Relaxed crystal structures

Hg2CoPd3Se6 (P-3m1), relaxed in r2SCAN:
{"group": "P-3m1", "cell": {"a": 7.22, "c": 5.442}, "sites": [["Hg", "2d", "1/3", "2/3", 0.3525], ["Co", "1a", 0, 0, 0], ["Pd", "3e", 0.5, 0, 0], ["Se", "6i", 0.1648, 0.8352, 0.7639]]}

V6PdHg (Pm-3), relaxed in r2SCAN:
{"group": "Pm-3", "cell": {"a": 4.891}, "sites": [["Pd", "1a", 0, 0, 0], ["Hg", "1b", 0.5, 0.5, 0.5], ["V", "6f", 0.2432, 0, 0.5]]}

Sc4Fe2PdHg (R-3m), relaxed in r2SCAN:
{"group": "R-3m", "cell": {"a": 4.668, "c": 22.8}, "sites": [["Pd", "3a", 0, 0, 0], ["Hg", "3b", 0, 0, 0.5], ["Fe", "6c", 0, 0, 0.2496], ["Sc", "6c", 0, 0, 0.1202], ["Sc", "6c", 0, 0, 0.3711]]}

CoPdHg8 (Pm-3m), relaxed in r2SCAN:
{"group": "Pm-3m", "cell": {"a": 6.209}, "sites": [["Co", "1a", 0, 0, 0], ["Pd", "1b", 0.5, 0.5, 0.5], ["Hg", "8g", 0.2458, 0.2458, 0.2458]]}

CoPd2Hg (I4/mmm), relaxed in PBEsol:
{"group": "I4/mmm", "cell": {"a": 3.943, "c": 7.638}, "sites": [["Co", "2a", 0, 0, 0], ["Hg", "2b", 0, 0, 0.5], ["Pd", "4d", 0, 0.5, 0.25]]}

Hg2Pd3TiSe6 (P-3m1), relaxed in r2SCAN:
{"group": "P-3m1", "cell": {"a": 7.24, "c": 5.657}, "sites": [["Hg", "2d", "1/3", "2/3", 0.3372], ["Ti", "1a", 0, 0, 0], ["Pd", "3e", 0.5, 0, 0], ["Se", "6i", 0.1711, 0.8289, 0.7522]]}

Hg2Pd3VSe6 (P-3m1), relaxed in r2SCAN:
{"group": "P-3m1", "cell": {"a": 7.279, "c": 5.512}, "sites": [["Hg", "2d", "1/3", "2/3", 0.3449], ["V", "1a", 0, 0, 0], ["Pd", "3e", 0.5, 0, 0], ["Se", "6i", 0.1715, 0.8285, 0.7524]]}

HgPdV2S4 (C2/m), relaxed in r2SCAN:
{"group": "C2/m", "cell": {"a": 6.141, "b": 3.33, "c": 14.646, "beta": 90.49}, "sites": [["Hg", "2a", 0, 0, 0], ["Pd", "2d", 0, 0.5, 0.5], ["V", "4i", 0.3872, 0, 0.7119], ["S", "4i", 0.0682, 0, 0.6151], ["S", "4i", 0.2729, 0, 0.1975]]}

HgPdV2S4 (C2/m), no spin, relaxed in r2SCAN:
{"group": "C2/m", "cell": {"a": 5.706, "b": 3.191, "c": 15.547, "beta": 90.53}, "sites": [["Hg", "2a", 0, 0, 0], ["Pd", "2d", 0, 0.5, 0.5], ["V", "4i", 0.3737, 0, 0.7135], ["S", "4i", 0.0572, 0, 0.62], ["S", "4i", 0.2831, 0, 0.1952]]}

Hg2FePd3Se6 (P-3m1), relaxed in r2SCAN:
{"group": "P-3m1", "cell": {"a": 7.309, "c": 5.461}, "sites": [["Hg", "2d", "1/3", "2/3", 0.3512], ["Fe", "1a", 0, 0, 0], ["Pd", "3e", 0.5, 0, 0], ["Se", "6i", 0.1711, 0.8289, 0.7551]]}

Hg2Pd3NbSe6 (P-3m1), relaxed in r2SCAN:
{"group": "P-3m1", "cell": {"a": 7.271, "c": 5.805}, "sites": [["Hg", "2d", "1/3", "2/3", 0.3319], ["Nb", "1a", 0, 0, 0], ["Pd", "3e", 0.5, 0, 0], ["Se", "6i", 0.1722, 0.8278, 0.7553]]}

HgPdV2S4 (C2/m), relaxed in PBEsol:
{"group": "C2/m", "cell": {"a": 5.473, "b": 3.082, "c": 16.045, "beta": 102.08}, "sites": [["Hg", "2a", 0, 0, 0], ["Pd", "2d", 0, 0.5, 0.5], ["V", "4i", 0.4903, 0, 0.7176], ["S", "4i", 0.1136, 0, 0.6222], ["S", "4i", 0.1168, 0, 0.1896]]}

Hg2Pd3VS6 (P-3m1), relaxed in r2SCAN:
{"group": "P-3m1", "cell": {"a": 6.974, "c": 5.392}, "sites": [["Hg", "2d", "1/3", "2/3", 0.3703], ["V", "1a", 0, 0, 0], ["Pd", "3e", 0.5, 0, 0], ["S", "6i", 0.1721, 0.8279, 0.7629]]}
